Relaxed structures: amorphous Si18Se53.3Te28.7

A learned potential made each cell by melting and quenching, and set its density. DFT then relaxed only the atoms.

A cell of the glass (Se42Si14Te23), relaxed in r2SCAN-D3:
79
Lattice="13.88 0 0 0 13.88 0 0 0 13.88" pbc="T T T"
Se 2.308 1.56 0.109
Te 0.623 11.807 0.229
Te 6.234 8.403 0.624
Se 5.599 0.879 0.797
Te 13.873 2.492 0.802
Se 4.691 4.429 1.071
Se 11.097 13.359 1.405
Si 3.929 2.298 1.514
Te 7.835 3.654 1.695
Te 1.821 7.047 2.058
Se 10.331 3.342 2.25
Se 5.187 12.944 2.299
Se 9.812 7.03 2.378
Te 2.841 9.772 2.623
Se 11.894 9.864 2.628
Se 0.665 12.672 2.641
Si 12.358 12.099 2.848
Se 3.699 5.759 3.018
Se 7.775 6.096 3.001
Si 10.786 5.263 3.423
Se 13.07 5.122 3.554
Se 5.001 9.116 3.621
Se 3.504 2.051 3.751
Se 8.377 10.72 3.887
Si 5.124 0.439 4.119
Si 10.582 10.466 4.415
Se 7.127 1.365 4.698
Se 1.628 9.598 4.901
Se 11.582 12.444 4.957
Se 11.901 1.849 5.11
Si 12.269 4.073 5.442
Se 7.074 7.523 5.409
Se 10.289 5.183 5.648
Te 3.375 7.916 5.796
Si 8.209 9.42 5.756
Se 4.666 13.097 5.994
Se 10.452 9.049 6.171
Si 6.533 0.354 6.704
Se 1.207 0.478 6.697
Si 13.241 1.77 6.94
Se 13.694 4.011 7.201
Se 7.139 10.427 7.542
Se 7.922 3.439 7.632
Te 8.317 12.695 7.649
Se 1.732 7.136 7.708
Te 4.022 3.347 8.019
Se 13.677 11.092 7.977
Te 5.893 7.076 8.136
Si 6.189 2.103 8.303
Si 0.207 13.276 8.451
Se 3.531 10.279 8.641
Se 12.293 0.776 8.777
Te 7.964 5.553 9.12
Si 2.815 8.217 9.417
Si 1.512 10.896 9.503
Te 12.077 7.075 9.582
Te 9.966 8.858 9.746
Se 1.552 13.039 10.29
Se 6.291 1.164 10.415
Te 11.087 4.727 10.443
Se 4.435 6.997 10.384
Te 2.956 2.516 10.472
Te 0.891 4.279 10.708
Te 1.151 9.058 11.155
Se 6.568 11.261 11.434
Te 9.555 13.599 11.581
Se 11.632 12.059 11.674
Te 5.719 3.216 11.903
Se 9.634 9.011 12.246
Se 12.885 1.413 12.637
Te 7.835 7.228 12.635
Te 4.384 11.634 12.562
Te 8.422 3.351 12.88
Te 1.646 5.768 13.021
Se 7.976 12.379 13.046
Se 11.496 5.057 13.085
Se 13.092 6.704 13.203
Se 4.043 9.222 13.426
Si 12.467 13.197 13.464

A cell of the glass (Se43Si15Te23), relaxed in r2SCAN-D3:
81
Lattice="13.9828 0 0 0 13.9828 0 0 0 13.9828" pbc="T T T"
Se 5.667 1.433 0.369
Se 8.743 3.751 0.397
Se 3.722 12.275 0.491
Si 3.845 2.819 0.678
Te 13.57 8.019 0.799
Se 10.846 4.485 1.439
Se 4.211 4.873 1.534
Si 4.392 0.103 1.715
Si 11.671 2.397 1.828
Se 10.138 0.747 1.975
Se 2.68 1.532 2.203
Se 5.544 9.451 2.243
Te 11.862 9.601 2.233
Se 2.293 11.399 2.151
Te 9.265 8.692 2.368
Te 13.881 5.721 2.452
Te 7.008 11.538 2.752
Si 3.65 9.952 3.385
Se 2.657 7.883 3.467
Se 5.42 13.333 3.619
Se 12.893 2.75 3.755
Te 7.36 5.072 3.95
Te 13.591 0.283 3.962
Te 10.954 13.4 4.148
Se 13.27 6.778 4.69
Se 0.201 10.467 4.822
Se 4.796 2.789 4.854
Se 9.103 8.372 4.901
Si 0.99 8.304 4.961
Se 8.445 1.694 5.11
Te 9.659 5.926 5.261
Se 3.941 10.806 5.485
Si 6.891 3.306 5.623
Se 2.771 0.253 5.878
Se 1.643 3.976 6.177
Se 8.68 12.064 6.159
Si 3.267 2.414 6.507
Se 5.139 7.248 6.477
Si 8.212 0.223 6.842
Si 3.717 8.994 6.849
Te 12.636 9.929 6.838
Te 0.432 0.134 6.879
Se 1.624 8.081 7.149
Te 11.211 12.197 7.057
Se 6.058 0.099 7.542
Se 7.141 3.91 7.798
Te 11.997 3.894 8.328
Te 11.206 6.529 8.351
Se 9.624 0.965 8.497
Si 5.804 8.016 8.508
Se 8.031 8.52 8.525
Si 6.037 2.099 8.647
Te 0.689 4.233 8.583
Se 3.806 2.619 8.746
Se 4.45 9.828 8.823
Se 1.106 11.229 9.631
Te 1.69 13.673 9.618
Te 13.154 0.916 10.169
Se 10.618 9.924 10.232
Se 5.653 6.635 10.316
Te 13.331 7.371 10.255
Se 7.621 12.276 10.439
Se 11.973 12.597 10.424
Si 8.528 0.404 10.452
Si 7.732 7.558 10.57
Se 6.745 1.843 10.801
Se 9.258 6.009 11.16
Se 1.926 8.121 11.425
Si 8.965 10.783 11.541
Te 1.57 10.51 12.08
Se 9.87 1.125 12.162
Te 11.836 8.605 12.211
Se 7.433 9.207 12.201
Te 2.691 2.922 12.416
Si 11.18 13.233 12.466
Se 1.274 4.907 13.147
Te 8.054 5.953 13.517
Se 9.926 11.58 13.451
Te 3.153 6.532 13.651
Se 12.986 13.608 13.86
Se 12.972 1.975 13.966

A cell of the glass (Se43Si14Te23), relaxed in r2SCAN-D3:
80
Lattice="13.9379 0 0 0 13.9379 0 0 0 13.9379" pbc="T T T"
Se 3.433 0.225 0.189
Si 7.805 3.599 0.256
Se 4.27 6.017 0.308
Se 5.785 2.911 1.043
Se 6.956 13.543 1.014
Si 9.46 6.592 1.15
Te 7.519 8.188 1.128
Si 12.728 6.35 1.495
Se 12.447 4.085 1.567
Se 8.744 4.592 2.076
Se 2.087 3.081 2.164
Te 0.549 1.045 2.322
Se 4.693 10.914 2.344
Se 0.743 6.585 2.643
Se 11.01 7.437 2.59
Se 11.107 13.692 2.579
Si 0.347 4.331 2.908
Se 8.106 11.084 3.075
Se 0.865 10.565 3.336
Te 3.109 9.369 3.617
Se 5.698 0.41 3.84
Se 10.446 1.63 3.881
Te 10.403 11.683 3.922
Te 5.981 11.863 4.491
Te 1.403 0.394 4.916
Se 8.381 7.647 5.134
Se 13.876 4.242 5.169
Te 5.964 8.47 5.26
Te 0.165 11.093 5.727
Si 13.789 2.069 5.92
Se 4.41 3.036 5.871
Si 5.386 0.983 6.055
Te 11.406 1.223 6.163
Te 13.346 8.539 6.494
Te 1.873 7.333 6.598
Te 9.681 9.239 6.634
Te 8.043 12.777 6.837
Se 7.451 1.303 7.02
Se 4.202 13.245 7.024
Se 9.605 4.217 7.282
Te 7.341 5.261 7.281
Te 5.38 7.852 7.981
Se 3.186 9.064 8.02
Se 0.627 2.003 8.082
Se 11.141 6.002 8.068
Te 3.965 3.421 8.339
Se 11.324 11.783 8.413
Te 6.085 11.947 8.59
Te 9.728 7.916 9.068
Se 6.28 4.065 9.293
Se 12.661 2.625 9.395
Se 13.155 12.846 9.498
Se 8.123 10.523 10.035
Te 13.038 4.958 10.15
Si 9.891 11.883 10.215
Se 9.498 0.221 10.253
Se 2.604 13.639 10.435
Se 0.315 9.447 10.569
Se 2.314 6.424 10.951
Si 13.12 11.328 11.225
Te 3.812 11.565 11.284
Se 6.132 1.2 11.583
Se 3.086 3.113 11.603
Se 5.503 8.16 11.726
Se 11.018 11.036 12.018
Si 8.248 0.479 12.127
Si 1.736 10.347 12.121
Si 2.32 1.053 12.298
Te 0.987 4.382 12.415
Se 7.544 5.126 12.462
Si 3.494 7.369 12.567
Te 10.484 6.199 12.776
Te 13.913 1.608 12.955
Se 0.382 11.919 13.08
Se 7.951 12.401 13.154
Se 12.837 7.214 13.339
Se 9.338 2.085 13.383
Si 6.239 6.803 13.414
Si 5.542 0.982 13.769
Se 2.387 8.967 13.792

A cell of the glass (Se43Si15Te23), relaxed in r2SCAN-D3:
81
Lattice="13.9828 0 0 0 13.9828 0 0 0 13.9828" pbc="T T T"
Si 10.391 4.526 0.391
Se 3.829 4.333 0.476
Se 11.612 6.438 0.665
Se 12.604 10.291 0.81
Si 13.184 4.78 0.891
Se 3.721 11.955 0.924
Te 0.614 0.676 1.106
Si 7.037 9.912 1.074
Se 11.831 2.989 1.249
Se 8.334 4.406 1.33
Se 8.237 7.956 1.339
Te 8.175 12.17 1.275
Se 1.464 7.022 1.413
Se 2.395 10.153 1.573
Se 0.36 11.028 2.339
Se 5.706 1.779 2.547
Se 0.609 5.171 2.647
Se 11.151 10.113 2.628
Se 5.818 9.762 3.018
Si 7.344 8.101 3.412
Te 3.475 1.224 3.658
Se 6.354 6.136 3.971
Te 12.78 8.82 4.189
Te 4.165 12.594 4.301
Se 8.927 1.518 4.487
Si 6.665 1.341 4.551
Te 10.692 7.133 4.987
Se 8.774 8.956 5.01
Se 6.603 13.086 4.983
Se 9.051 3.794 5.088
Te 12.555 13.067 5.084
Te 1.048 2.988 5.303
Te 12.326 3.287 5.428
Se 2.172 9.477 5.47
Se 1.139 12.984 5.456
Si 5.829 6.683 6.133
Se 5.748 2.695 6.204
Se 3.621 6.117 6.484
Se 5.718 8.904 6.646
Te 11.826 0.969 6.855
Si 1.518 11.193 6.883
Si 7.691 3.644 6.959
Si 3.492 8.38 7.003
Te 11.456 6.726 7.626
Te 4.004 0.113 7.718
Se 7.293 5.797 7.655
Se 1.471 2.503 7.813
Se 13.535 10.554 7.854
Se 3.196 11.667 8.379
Te 0.46 6.348 8.56
Te 9.465 8.994 8.692
Se 8.649 2.784 8.814
Te 8.102 0.206 8.957
Te 13.653 3.801 9.022
Se 2.732 8.842 9.049
Te 7.467 10.909 9.544
Te 5.545 0.289 9.947
Te 3.169 6.127 9.873
Si 13.542 11.646 9.872
Se 0.693 13.626 9.947
Se 11.33 12.055 10.328
Te 3.605 3.379 10.542
Si 10.871 9.832 10.615
Se 12.762 8.581 10.923
Se 13.099 0.953 11.223
Se 0.319 10.294 11.572
Si 7.888 10.746 12.006
Se 9.876 4.116 12.17
Se 6.466 5.752 12.171
Se 2.89 7.287 12.195
Si 5.004 4.02 12.506
Se 9.708 9.468 12.544
Te 3.031 12.413 12.466
Se 8.161 12.866 12.781
Se 6.476 2.314 12.929
Se 0.402 4.457 12.934
Se 6.065 9.76 12.999
Si 7.805 4.16 13.088
Te 2.531 1.023 13.216
Te 12.713 13.594 13.3
Si 2.177 5.698 13.654

A cell of the glass (Se42Si14Te23), relaxed in r2SCAN-D3:
79
Lattice="13.88 0 0 0 13.88 0 0 0 13.88" pbc="T T T"
Te 4.11 2.956 0.086
Se 13.431 12.293 0.105
Se 0.982 3.631 0.359
Se 4.538 7.659 0.743
Se 1.216 5.831 1.213
Se 10.832 9.67 1.319
Te 8.585 5.785 1.539
Si 12.288 7.905 1.502
Si 4.78 9.776 1.552
Se 0.388 9.019 1.743
Si 12.803 10.757 1.661
Se 12.09 1.483 1.832
Se 8.791 0.05 1.871
Si 6.872 1.318 1.891
Si 13.42 13.523 2.022
Se 4.961 0.108 2.182
Si 0.216 2.454 2.217
Se 6.881 10.319 2.242
Se 1.541 0.619 2.53
Te 10.77 4.78 2.672
Si 1.71 5.159 3.351
Se 3.568 10.255 3.422
Se 3.671 4.042 3.548
Se 12.016 6.879 3.498
Se 12.743 11.999 3.559
Se 6.993 2.652 3.786
Se 0.016 3.767 4.048
Si 5.614 11.036 4.004
Se 5.802 7.098 4.303
Se 5.648 13.274 4.332
Te 9.333 2.117 4.633
Se 2.046 6.976 4.633
Si 4.066 5.877 4.905
Se 9.132 7.695 5.249
Te 9.331 13.299 5.399
Se 12.749 0.791 5.921
Te 7.599 5.793 5.96
Se 6.356 10.517 6.122
Se 1.621 11.792 6.124
Te 1.145 0.377 6.808
Te 12.634 5.941 6.926
Se 4.444 5.121 7.04
Se 4.406 9.663 7.1
Se 2.35 4.017 7.217
Se 10.97 13.662 7.274
Te 12.348 8.59 7.425
Te 9.605 8.963 7.384
Te 9.678 4.219 7.607
Si 3.291 11.62 7.649
Se 4.518 13.563 7.627
Te 7.393 2.523 7.814
Se 1.853 7.642 8.482
Si 1.581 5.384 8.857
Se 13.269 4.853 9.167
Te 7.488 11.974 9.566
Se 11.882 11.197 9.681
Se 2.632 11.577 9.844
Si 3.94 13.47 9.849
Te 10.352 1.262 10.215
Te 9.773 5.363 10.168
Te 12.619 13.604 10.242
Se 2.627 1.386 10.371
Te 6.575 3.102 10.355
Te 7.1 5.845 10.382
Si 2.7 7.431 10.585
Se 2.754 5.155 10.797
Se 4.734 8.404 10.896
Te 8.127 9.708 10.918
Te 6.026 13.539 11.299
Te 10.794 10.161 11.712
Se 1.53 8.437 12.261
Se 10.182 1.854 12.656
Te 2.754 0.845 12.87
Si 3.694 8.882 12.875
Se 9.77 6.812 13.226
Te 9.242 13.423 13.317
Se 12.043 6.463 13.603
Se 4.032 10.985 13.636
Se 6.644 2.457 13.812

A cell of the glass (Se43Si14Te23), relaxed in r2SCAN-D3:
80
Lattice="13.9379 0 0 0 13.9379 0 0 0 13.9379" pbc="T T T"
Te 8.642 8.254 0.062
Te 1.599 0.041 0.176
Se 12.33 6.886 0.269
Se 5.669 11.238 0.495
Si 12.248 4.647 0.763
Te 9.733 0.38 0.934
Se 12.328 0.297 0.955
Te 6.628 3.322 0.982
Se 5.974 0.84 1.108
Se 1.818 8.045 1.447
Te 0.472 3.836 1.852
Se 10.475 4.066 2.11
Si 11.736 7.678 2.324
Se 12.646 9.79 2.388
Se 10.663 11.088 2.541
Te 3.957 0.88 2.637
Te 9.205 7.722 2.634
Si 5.179 10.814 2.717
Se 5.214 8.546 3.112
Si 2.968 8.968 3.188
Se 2.999 11.25 3.22
Te 3.71 4.981 3.375
Se 9.696 0.385 3.515
Se 7.306 3.154 3.454
Se 6.823 11.931 3.836
Se 12.735 6.444 4.014
Si 11.125 12.657 4.116
Si 11.247 4.719 4.175
Se 13.367 13.059 4.409
Te 6.178 5.191 4.469
Se 1.754 8.015 4.853
Se 4.551 1.302 5.171
Se 2.193 4.406 5.347
Se 12.109 2.956 5.356
Te 2.13 1.821 5.47
Se 9.61 5.322 5.682
Se 8.476 1.788 6.245
Te 6.303 11.098 6.203
Se 10.552 12.241 6.297
Te 7.644 8.715 6.417
Si 12.82 12.279 6.503
Se 2.47 12.5 6.478
Si 10.187 3.274 6.571
Se 2.978 8.695 6.749
Se 13.454 10.089 6.761
Si 1.688 10.505 7.315
Se 9.553 9.223 7.958
Se 13.325 13.636 8.277
Si 8.283 1.762 8.535
Te 2.902 4.878 8.458
Te 0.79 6.623 8.508
Si 1.609 13.079 8.543
Te 10.504 2.898 9.037
Se 6.554 3.183 9.1
Se 8.018 13.516 9.06
Se 12.675 5.339 9.28
Se 4.938 7.714 9.41
Te 5.094 13.866 9.408
Se 1.913 10.998 9.526
Se 2.557 0.871 9.552
Te 5.854 10.03 9.908
Te 8.551 9.152 10.377
Te 9.083 6.309 10.515
Se 3.592 4.8 11.003
Si 3.855 7.022 11.343
Te 9.294 12.206 11.348
Te 13.806 4.126 11.365
Te 7.061 2.734 11.542
Se 10.714 0.396 11.661
Se 5.492 0.56 11.787
Se 1.882 8.125 11.786
Se 0.365 12.981 12.131
Se 11.766 3.516 12.77
Se 8.149 5.962 12.821
Se 11.202 11.033 12.818
Si 12.165 13.074 12.95
Se 4.985 7.417 13.284
Se 3.549 10.943 13.451
Si 3.115 8.685 13.61
Te 1.802 2.781 13.656
